Relaxed surfaces of Y2CaSnC (P4/mmm)

Miller indices refer to the conventional cell with roughly a = 4.9 Å, c = 5.2 Å. A slab's termination, or an adsorbate's site, needn't be the most stable one. Unless it was free, the lattice is the bulk crystal's, which may come from another functional.

A (001) slab (2 C, 2 Ca, 2 Sn and 4 Y atoms), relaxed in r2SCAN with the first 5 atoms held:
10
Lattice="4.9055 0 0 0 4.9055 0 0 0 22.7068" pbc="T T F"
Y 2.453 0 10.119
Y 0 2.453 10.119
C 2.453 2.453 10.119
Sn 0 0 12.588
Ca 2.453 2.453 12.588
Ca 2.453 2.453 7.584
Sn 0 0 8.041
Y 2.453 0 14.993
Y 0 2.453 14.993
C 2.453 2.453 15.047

A (001) slab (2 C, 2 Ca, 2 Sn and 4 Y atoms), relaxed in r2SCAN with the first 5 atoms held:
10
Lattice="4.9055 0 0 0 4.9055 0 0 0 22.7068" pbc="T T F"
Ca 2.453 2.453 6.334
Sn 0 0 6.791
Y 2.453 0 8.869
Y 0 2.453 8.869
C 2.453 2.453 8.869
Ca 2.453 2.453 11.368
Sn 0 0 11.556
Y 2.453 0 13.803
Y 0 2.453 13.803
C 2.453 2.453 13.871

A (001) slab (2 C, 2 Ca, 2 Sn and 4 Y atoms), relaxed in r2SCAN with the first 5 atoms held:
10
Lattice="4.9055 0 0 0 4.9055 0 0 0 22.7068" pbc="T T F"
C 2.453 2.453 6.409
Y 2.453 0 6.464
Y 0 2.453 6.464
Sn 0 0 8.869
Ca 2.453 2.453 8.869
Y 2.453 0 11.406
Y 0 2.453 11.406
C 2.453 2.453 11.379
Sn 0 0 13.472
Ca 2.453 2.453 13.929

A (001) slab with N added as an adsorbate (4 C, 4 Ca, 1 N, 4 Sn and 8 Y atoms), relaxed in r2SCAN with the first 10 atoms held:
21
Lattice="4.9055 4.9055 0 -4.9055 4.9055 0 0 0 22.7068" pbc="T T F"
Ca -2.453 2.453 6.334
Ca 2.453 2.453 6.334
Sn 0 0 6.791
Sn 0 4.906 6.791
C -2.453 2.453 8.869
Y 0 2.453 8.869
C 2.453 2.453 8.869
Y -2.453 4.906 8.869
Y 2.453 4.906 8.869
Y 0 7.358 8.869
Sn 0 4.906 11.347
Ca -2.453 2.453 11.357
Ca 2.453 2.453 11.357
Sn 0 0 11.541
C -2.453 2.453 13.827
C 2.453 2.453 13.827
Y 0 2.569 13.796
Y -2.337 4.906 13.796
N 0 4.906 13.826
Y 2.337 4.906 13.796
Y 0 7.243 13.795
